Relaxed structures from a DFT study of these cases:
- F in place of one Rh atom in the top plane of the Rh(111) surface
- F in place of one Rh atom 2.2 Å below the Rh(111) surface
- F in place of one Rh atom 4.3 Å below the Rh(111) surface

They can include metastable forms, forms that only their symmetry keeps from distorting, and reference structures, such as a clean host or a free molecule. Many lattices were held, and may come from another functional. Learned potentials proposed many of the starting structures, and made any amorphous part.

A slab (1 F and 53 Rh atoms), relaxed in rev-vdW-DF2 with the first 18 atoms held:
54
Lattice="8.0755 0 0 -4.0377 6.9936 0 0 0 24.5" pbc="T T F"
Rh 1.346 0.777 5.5
Rh 4.038 0.777 5.5
Rh 6.73 0.777 5.5
Rh 0 3.108 5.5
Rh 2.692 3.108 5.5
Rh 5.384 3.108 5.5
Rh -1.346 5.439 5.5
Rh 1.346 5.439 5.5
Rh 4.038 5.439 5.5
Rh 0 0 7.698
Rh 2.692 0 7.698
Rh 5.384 0 7.698
Rh -1.346 2.331 7.698
Rh 1.346 2.331 7.698
Rh 4.038 2.331 7.698
Rh -2.692 4.662 7.698
Rh 0 4.662 7.698
Rh 2.692 4.662 7.698
Rh -0.002 1.553 9.871
Rh 2.683 1.556 9.871
Rh 5.382 1.553 9.899
Rh -1.348 3.884 9.871
Rh 1.345 3.885 9.876
Rh 4.035 3.887 9.872
Rh -2.693 6.216 9.873
Rh -0.003 6.208 9.871
Rh 2.692 6.214 9.872
Rh 1.344 0.776 12.087
Rh 4.024 0.769 12.063
Rh 6.724 0.776 12.089
Rh -0.003 3.107 12.08
Rh 2.701 3.105 12.09
Rh 5.379 3.104 12.089
Rh -1.348 5.439 12.088
Rh 1.347 5.449 12.09
Rh 4.04 5.441 12.083
Rh -1.345 2.332 14.248
Rh 5.404 0.001 14.286
Rh 1.35 2.326 14.255
Rh 4.049 2.348 14.286
Rh -2.691 4.699 14.29
Rh -0.003 4.669 14.255
Rh 2.706 4.67 14.254
Rh -4.006 6.976 14.29
Rh -1.369 6.98 14.283
Rh 0.006 1.585 16.387
Rh 2.693 1.556 16.386
Rh 5.389 1.557 16.408
Rh 4.052 3.84 16.433
Rh -1.316 3.875 16.387
Rh 1.329 3.875 16.419
Rh 0.002 6.217 16.386
Rh 2.66 6.251 16.433
F 3.912 5.366 17.877

A slab (1 F and 53 Rh atoms), relaxed in rev-vdW-DF2 with the first 18 atoms held:
54
Lattice="8.0755 0 0 -4.0377 6.9936 0 0 0 24.5" pbc="T T F"
Rh 1.346 0.777 5.5
Rh 4.038 0.777 5.5
Rh 6.73 0.777 5.5
Rh 0 3.108 5.5
Rh 2.692 3.108 5.5
Rh 5.384 3.108 5.5
Rh -1.346 5.439 5.5
Rh 1.346 5.439 5.5
Rh 4.038 5.439 5.5
Rh 0 0 7.698
Rh 2.692 0 7.698
Rh 5.384 0 7.698
Rh -1.346 2.331 7.698
Rh 1.346 2.331 7.698
Rh 4.038 2.331 7.698
Rh -2.692 4.662 7.698
Rh 0 4.662 7.698
Rh 2.692 4.662 7.698
Rh 0 1.549 9.876
Rh 2.692 1.554 9.871
Rh 5.384 1.554 9.871
Rh -1.36 3.877 9.878
Rh 1.36 3.877 9.878
Rh 4.038 3.886 9.871
Rh -2.696 6.219 9.876
Rh 0 6.233 9.878
Rh 2.696 6.219 9.876
Rh 4.038 0.723 12.06
Rh 1.353 0.781 12.098
Rh 6.723 0.781 12.098
Rh 0 3.109 12.079
Rh 2.645 3.136 12.06
Rh 5.431 3.136 12.059
Rh -1.345 5.439 12.079
Rh 1.345 5.439 12.079
Rh 4.038 5.432 12.098
F 4.038 2.333 13.711
Rh 0 4.662 14.25
Rh 0 0 14.285
Rh -1.332 2.333 14.278
Rh 1.332 2.333 14.278
Rh -2.684 4.673 14.278
Rh 2.683 4.674 14.278
Rh -1.352 6.98 14.278
Rh 1.351 6.981 14.278
Rh 2.727 1.575 16.338
Rh 5.348 1.575 16.338
Rh 4.038 3.845 16.34
Rh 0 1.554 16.434
Rh -1.361 3.877 16.41
Rh 1.361 3.877 16.41
Rh -2.692 6.217 16.434
Rh 0 6.234 16.41
Rh 2.692 6.217 16.434

A slab (1 F and 53 Rh atoms), relaxed in rev-vdW-DF2 with the first 18 atoms held:
54
Lattice="8.0755 0 0 -4.0377 6.9936 0 0 0 24.5" pbc="T T F"
Rh 1.346 0.777 5.5
Rh 4.038 0.777 5.5
Rh 6.73 0.777 5.5
Rh 0 3.108 5.5
Rh 2.692 3.108 5.5
Rh 5.384 3.108 5.5
Rh -1.346 5.439 5.5
Rh 1.346 5.439 5.5
Rh 4.038 5.439 5.5
Rh 0 0 7.698
Rh 2.692 0 7.698
Rh 5.384 0 7.698
Rh -1.346 2.331 7.698
Rh 1.346 2.331 7.698
Rh 4.038 2.331 7.698
Rh -2.692 4.662 7.698
Rh 0 4.662 7.698
Rh 2.692 4.662 7.698
Rh -2.71 6.227 9.824
Rh 2.691 1.544 9.882
Rh -0.011 1.56 9.873
Rh 5.376 1.559 9.877
Rh -1.34 3.875 9.865
Rh 1.337 3.891 9.882
Rh 4.046 3.891 9.882
Rh 0.012 6.216 9.865
Rh 2.681 6.223 9.873
F -1.815 5.712 11.896
Rh 1.319 0.844 12.097
Rh 4.048 0.789 12.089
Rh 6.717 0.784 12.087
Rh -0.009 3.117 12.085
Rh 2.685 3.113 12.095
Rh 5.378 3.094 12.089
Rh 1.334 5.443 12.085
Rh 3.966 5.429 12.097
Rh -1.354 2.348 14.261
Rh 1.331 2.348 14.278
Rh 4.026 2.338 14.271
Rh -2.688 4.669 14.298
Rh -0.039 4.685 14.255
Rh 2.67 4.667 14.278
Rh -4.033 6.991 14.271
Rh -1.35 6.987 14.298
Rh 1.327 6.992 14.261
Rh -0.014 1.558 16.424
Rh 2.679 1.571 16.427
Rh 5.376 1.559 16.418
Rh -1.348 3.891 16.433
Rh 1.347 3.885 16.432
Rh 4.017 3.889 16.427
Rh -2.699 6.221 16.442
Rh -0.005 6.216 16.433
Rh 2.681 6.227 16.424

A slab (1 F and 53 Rh atoms), relaxed in rev-vdW-DF2 with the first 18 atoms held:
54
Lattice="8.0755 0 0 -4.0377 6.9936 0 0 0 24.5" pbc="T T F"
Rh 1.346 0.777 5.5
Rh 4.038 0.777 5.5
Rh 6.73 0.777 5.5
Rh 0 3.108 5.5
Rh 2.692 3.108 5.5
Rh 5.384 3.108 5.5
Rh -1.346 5.439 5.5
Rh 1.346 5.439 5.5
Rh 4.038 5.439 5.5
Rh 0 0 7.698
Rh 2.692 0 7.698
Rh 5.384 0 7.698
Rh -1.346 2.331 7.698
Rh 1.346 2.331 7.698
Rh 4.038 2.331 7.698
Rh -2.692 4.662 7.698
Rh 0 4.662 7.698
Rh 2.692 4.662 7.698
Rh -2.709 6.219 9.845
Rh 0.017 6.219 9.845
Rh 2.692 1.544 9.877
Rh -0.006 1.563 9.87
Rh 5.389 1.563 9.87
Rh -1.346 3.889 9.877
Rh 1.336 3.892 9.882
Rh 4.047 3.892 9.882
Rh 2.692 6.224 9.876
F -1.353 5.97 12.01
Rh 1.306 0.828 12.08
Rh 4.077 0.827 12.079
Rh 6.729 0.776 12.087
Rh -0.003 3.11 12.086
Rh 2.692 3.119 12.095
Rh 5.386 3.11 12.086
Rh 1.362 5.427 12.09
Rh 4.02 5.427 12.09
Rh 2.691 0.002 14.334
Rh -1.347 2.339 14.263
Rh 1.344 2.339 14.274
Rh 4.038 2.339 14.274
Rh -2.671 4.666 14.271
Rh -0.023 4.666 14.27
Rh 2.691 4.665 14.274
Rh -4.027 6.982 14.265
Rh 1.333 6.982 14.265
Rh -0.003 1.549 16.421
Rh 5.386 1.549 16.421
Rh 2.691 1.563 16.427
Rh -1.346 3.879 16.434
Rh 1.356 3.878 16.43
Rh 4.027 3.879 16.43
Rh -2.699 6.2 16.442
Rh 0.007 6.199 16.442
Rh 2.691 6.217 16.427
